Relaxed structures: Pm-3m FeNi3(110) on Pm-3m RbCaF3(110)

3 cells of FeNi3(110) on 2 of RbCaF3(110), with [1-11] along [1-10]; the film is strained by +3.4% and +3.4% in the plane and −3.7% along its normal. The learned potential PET-MAD placed the film on the substrate, for up to three pairs of terminations. DFT then relaxed up to 6 Å on each side of the interface, with the rest of the substrate held and the rest of the film rigid, and the same atoms of each slab alone.

The interface (12 Ca, 36 F, 15 Fe, 45 Ni and 12 Rb atoms), relaxed in r2SCAN+rVV10:
120
Lattice="0 6.2758 0 -8.8753 0 0 0 0 43.2" pbc="T T F"
F -6.654 1.979 6.585
F -2.216 1.979 6.585
F -8.871 5.999 7.485
F -4.434 5.999 7.485
Ca -6.652 0.092 7.608
Ca -2.214 0.092 7.608
Rb -8.873 3.101 7.692
Rb -4.435 3.101 7.692
F -6.657 4.557 8.972
F -2.219 4.557 8.972
F -6.662 1.299 9.419
F -2.224 1.299 9.419
Ca -6.654 3.124 10.709
Ca -2.217 3.124 10.709
F -8.874 3.17 10.731
F -4.436 3.17 10.731
Rb -8.874 6.248 10.803
Rb -4.436 6.248 10.803
F -6.657 1.569 12.301
F -2.219 1.569 12.301
F -6.657 4.707 12.301
F -2.219 4.707 12.301
Ca -6.657 0 13.87
F -4.438 0 13.87
Ca -2.219 0 13.87
F 0 0 13.87
Rb -4.438 3.138 13.87
Rb 0 3.138 13.87
F -6.657 1.569 15.438
F -2.219 1.569 15.438
F -6.657 4.707 15.438
F -2.219 4.707 15.438
Rb -4.438 0 17.008
Rb 0 0 17.008
Ca -6.657 3.138 17.008
F -4.438 3.138 17.008
Ca -2.219 3.138 17.008
F 0 3.138 17.008
F -6.657 1.569 18.576
F -2.219 1.569 18.576
F -6.657 4.707 18.576
F -2.219 4.707 18.576
Rb -4.442 3.137 20.026
F -4.44 6.274 20.043
Rb -0.005 3.142 20.051
F -0.003 6.271 20.092
Ca -2.248 0.036 20.156
Ca -6.634 6.24 20.155
F -2.375 1.854 21.481
F -6.502 4.427 21.485
F -6.561 1.433 21.873
F -2.322 4.851 21.882
Rb -0.018 0.033 22.862
F -0.011 3.115 22.892
Rb -4.46 6.266 23.146
Ca -6.723 3.141 23.329
Ca -2.176 3.14 23.333
F -4.451 3.141 23.707
F -2.085 1.045 24.045
F -6.858 5.232 24.041
Fe -1.564 1.016 25.927
Fe -4.463 3.132 25.882
Fe -7.37 5.25 25.925
Ni -5.94 1.074 26.034
Ni -0.028 3.132 25.982
Ni -2.99 5.192 26.037
Ni -8.188 1.035 26.981
Ni -3.737 1.041 27.033
Ni -2.254 3.112 26.974
Ni -6.676 3.153 26.971
Ni -5.196 5.223 27.031
Ni -0.744 5.23 26.98
Fe -5.957 1.042 28.302
Ni -1.506 1.039 28.27
Ni -4.466 3.132 28.251
Fe -0.028 3.132 28.269
Ni -7.426 5.225 28.269
Fe -2.976 5.222 28.304
Ni -8.17 1.04 29.48
Ni -3.725 1.045 29.49
Ni -6.685 3.138 29.474
Ni -2.247 3.125 29.475
Ni -5.207 5.219 29.49
Ni -0.762 5.224 29.48
Ni -5.947 1.042 30.703
Fe -1.507 1.038 30.695
Fe -4.466 3.132 30.687
Ni -0.029 3.132 30.692
Fe -7.425 5.226 30.694
Ni -2.986 5.221 30.704
Ni -8.164 1.04 31.92
Ni -3.727 1.04 31.92
Ni -6.685 3.132 31.92
Ni -2.248 3.132 31.92
Ni -5.206 5.224 31.92
Ni -0.768 5.224 31.92
Fe -5.946 1.04 33.112
Ni -1.508 1.04 33.112
Ni -4.466 3.132 33.112
Fe -0.029 3.132 33.112
Ni -7.425 5.224 33.112
Fe -2.987 5.224 33.112
Ni -8.164 1.04 34.305
Ni -3.727 1.04 34.305
Ni -6.685 3.132 34.305
Ni -2.248 3.132 34.305
Ni -5.206 5.224 34.305
Ni -0.768 5.224 34.305
Ni -5.946 1.04 35.498
Fe -1.508 1.04 35.498
Fe -4.466 3.132 35.498
Ni -0.029 3.132 35.498
Fe -7.425 5.224 35.498
Ni -2.987 5.224 35.498
Ni -8.164 1.04 36.691
Ni -3.727 1.04 36.691
Ni -6.685 3.132 36.691
Ni -2.248 3.132 36.691
Ni -5.206 5.224 36.691
Ni -0.768 5.224 36.691

The strained slab of Pm-3m FeNi3(110) alone (15 Fe and 45 Ni atoms), relaxed in r2SCAN+rVV10:
60
Lattice="0 6.2758 0 -8.8753 0 0 0 0 24" pbc="T T F"
Fe -1.509 1.038 6.635
Fe -4.468 3.13 6.635
Fe -7.426 5.222 6.635
Ni -5.947 1.038 6.665
Ni -0.03 3.13 6.665
Ni -2.989 5.222 6.665
Ni -8.172 1.03 7.677
Ni -3.722 1.047 7.677
Ni -6.68 3.138 7.677
Ni -2.255 3.122 7.677
Ni -5.214 5.214 7.677
Ni -0.763 5.231 7.677
Fe -5.947 1.039 8.948
Ni -1.509 1.04 8.95
Ni -4.468 3.131 8.95
Fe -0.03 3.131 8.948
Ni -7.426 5.223 8.95
Fe -2.988 5.223 8.948
Ni -8.167 1.038 10.16
Ni -3.727 1.04 10.16
Ni -6.686 3.132 10.16
Ni -2.25 3.13 10.16
Ni -5.208 5.222 10.16
Ni -0.769 5.224 10.16
Ni -5.947 1.039 11.373
Fe -1.509 1.039 11.375
Fe -4.468 3.131 11.375
Ni -0.03 3.131 11.373
Fe -7.426 5.223 11.375
Ni -2.989 5.223 11.373
Ni -8.166 1.039 12.596
Ni -3.728 1.039 12.596
Ni -6.687 3.131 12.596
Ni -2.249 3.131 12.596
Ni -5.207 5.223 12.596
Ni -0.77 5.223 12.596
Fe -5.947 1.039 13.789
Ni -1.509 1.039 13.789
Ni -4.468 3.131 13.789
Fe -0.03 3.131 13.789
Ni -7.426 5.223 13.789
Fe -2.989 5.223 13.789
Ni -8.166 1.039 14.982
Ni -3.728 1.039 14.982
Ni -6.687 3.131 14.982
Ni -2.249 3.131 14.982
Ni -5.207 5.223 14.982
Ni -0.77 5.223 14.982
Ni -5.947 1.039 16.175
Fe -1.509 1.039 16.175
Fe -4.468 3.131 16.175
Ni -0.03 3.131 16.175
Fe -7.426 5.223 16.175
Ni -2.989 5.223 16.175
Ni -8.166 1.039 17.368
Ni -3.728 1.039 17.368
Ni -6.687 3.131 17.368
Ni -2.249 3.131 17.368
Ni -5.207 5.223 17.368
Ni -0.77 5.223 17.368

The interface (12 Ca, 36 F, 15 Fe, 45 Ni and 12 Rb atoms), relaxed in r2SCAN+rVV10:
120
Lattice="0 6.2758 0 -8.8753 0 0 0 0 43.2" pbc="T T F"
F -6.654 1.979 6.617
F -2.216 1.979 6.617
F -8.871 5.999 7.516
F -4.434 5.999 7.516
Ca -6.652 0.092 7.64
Ca -2.214 0.092 7.64
Rb -8.873 3.101 7.723
Rb -4.435 3.101 7.723
F -6.657 4.557 9.004
F -2.219 4.557 9.004
F -6.662 1.299 9.451
F -2.224 1.299 9.451
Ca -6.654 3.124 10.74
Ca -2.217 3.124 10.74
F -8.874 3.17 10.762
F -4.436 3.17 10.762
Rb -8.874 6.248 10.834
Rb -4.436 6.248 10.834
F -6.657 1.569 12.332
F -2.219 1.569 12.332
F -6.657 4.707 12.332
F -2.219 4.707 12.332
Ca -6.657 0 13.901
F -4.438 0 13.901
Ca -2.219 0 13.901
F 0 0 13.901
Rb -4.438 3.138 13.901
Rb 0 3.138 13.901
F -6.657 1.569 15.47
F -2.219 1.569 15.47
F -6.657 4.707 15.47
F -2.219 4.707 15.47
Rb -4.438 0 17.039
Rb 0 0 17.039
Ca -6.657 3.138 17.039
F -4.438 3.138 17.039
Ca -2.219 3.138 17.039
F 0 3.138 17.039
F -6.657 1.569 18.608
F -2.219 1.569 18.608
F -6.657 4.707 18.608
F -2.219 4.707 18.608
F 0 0.069 20.147
Rb -8.845 3.127 20.09
Rb -4.416 3.14 20.102
F -4.437 0.048 20.162
Ca -6.659 6.265 20.203
Ca -2.217 6.258 20.201
F -6.616 4.428 21.478
F -2.123 4.415 21.475
F -6.695 1.532 21.886
F -2.253 1.516 21.886
Rb -4.513 0.146 23.074
Rb -0.083 0.111 23.07
Ca -2.207 3.225 23.393
Ca -6.643 3.252 23.397
F -4.424 3.18 23.525
F -8.864 3.135 23.585
F -2.346 5.322 23.987
F -6.757 5.367 23.993
Ni -8.761 3.186 25.813
Ni -4.344 3.197 25.824
Ni -7.22 5.35 25.885
Ni -2.783 5.379 25.88
Ni -5.839 1.157 25.956
Ni -1.378 1.169 25.965
Fe -3.593 1.163 26.944
Fe -6.551 3.252 26.925
Ni -8.037 1.135 27.011
Ni -2.112 3.264 26.969
Ni -5.017 5.33 27.013
Fe -0.571 5.304 26.955
Ni -8.753 3.248 28.196
Ni -4.321 3.245 28.208
Ni -7.27 5.33 28.231
Ni -2.828 5.339 28.23
Ni -5.794 1.156 28.26
Ni -1.358 1.155 28.263
Fe -8.015 1.157 29.427
Ni -3.576 1.163 29.44
Ni -6.537 3.251 29.437
Fe -2.099 3.255 29.41
Fe -5.049 5.339 29.424
Ni -0.617 5.337 29.441
Ni -8.756 3.252 30.637
Ni -4.315 3.254 30.639
Ni -5.794 1.163 30.653
Ni -1.36 1.159 30.655
Ni -7.273 5.343 30.65
Ni -2.834 5.342 30.651
Ni -8.013 1.161 31.87
Fe -3.576 1.161 31.87
Fe -6.534 3.252 31.87
Ni -2.096 3.252 31.87
Ni -5.055 5.344 31.87
Fe -0.617 5.344 31.87
Ni -5.794 1.161 33.063
Ni -1.357 1.161 33.063
Ni -8.753 3.252 33.063
Ni -4.315 3.252 33.063
Ni -7.274 5.344 33.063
Ni -2.836 5.344 33.063
Fe -8.013 1.161 34.256
Ni -3.576 1.161 34.256
Ni -6.534 3.252 34.256
Fe -2.096 3.252 34.256
Fe -5.055 5.344 34.256
Ni -0.617 5.344 34.256
Ni -5.794 1.161 35.449
Ni -1.357 1.161 35.449
Ni -8.753 3.252 35.449
Ni -4.315 3.252 35.449
Ni -7.274 5.344 35.449
Ni -2.836 5.344 35.449
Ni -8.013 1.161 36.642
Fe -3.576 1.161 36.642
Fe -6.534 3.252 36.642
Ni -2.096 3.252 36.642
Ni -5.055 5.344 36.642
Fe -0.617 5.344 36.642

The strained slab of Pm-3m FeNi3(110) alone (15 Fe and 45 Ni atoms), relaxed in r2SCAN+rVV10:
60
Lattice="0 6.2758 0 -8.8753 0 0 0 0 24" pbc="T T F"
Ni -1.367 1.149 6.641
Ni -5.787 1.177 6.641
Ni -4.326 3.241 6.641
Ni -8.745 3.268 6.641
Ni -7.284 5.333 6.641
Ni -2.828 5.36 6.641
Ni -8.015 1.163 7.739
Fe -3.577 1.163 7.702
Fe -6.535 3.255 7.702
Ni -2.098 3.255 7.739
Ni -5.056 5.347 7.739
Fe -0.619 5.347 7.702
Ni -5.797 1.161 8.972
Ni -1.357 1.165 8.972
Ni -8.755 3.252 8.972
Ni -4.316 3.257 8.972
Ni -7.274 5.349 8.972
Ni -2.838 5.345 8.972
Fe -8.015 1.163 10.166
Ni -3.577 1.163 10.175
Ni -6.535 3.255 10.175
Fe -2.098 3.255 10.166
Fe -5.056 5.347 10.166
Ni -0.618 5.347 10.175
Ni -5.797 1.161 11.38
Ni -1.357 1.165 11.38
Ni -8.755 3.253 11.38
Ni -4.315 3.257 11.38
Ni -7.274 5.349 11.38
Ni -2.838 5.345 11.38
Ni -8.014 1.163 12.596
Fe -3.577 1.163 12.596
Fe -6.535 3.255 12.596
Ni -2.098 3.255 12.596
Ni -5.056 5.347 12.596
Fe -0.618 5.347 12.596
Ni -5.796 1.163 13.789
Ni -1.358 1.163 13.789
Ni -8.754 3.255 13.789
Ni -4.316 3.255 13.789
Ni -7.275 5.347 13.789
Ni -2.837 5.347 13.789
Fe -8.014 1.163 14.982
Ni -3.577 1.163 14.982
Ni -6.535 3.255 14.982
Fe -2.098 3.255 14.982
Fe -5.056 5.347 14.982
Ni -0.618 5.347 14.982
Ni -5.796 1.163 16.175
Ni -1.358 1.163 16.175
Ni -8.754 3.255 16.175
Ni -4.316 3.255 16.175
Ni -7.275 5.347 16.175
Ni -2.837 5.347 16.175
Ni -8.014 1.163 17.368
Fe -3.577 1.163 17.368
Fe -6.535 3.255 17.368
Ni -2.098 3.255 17.368
Ni -5.056 5.347 17.368
Fe -0.618 5.347 17.368
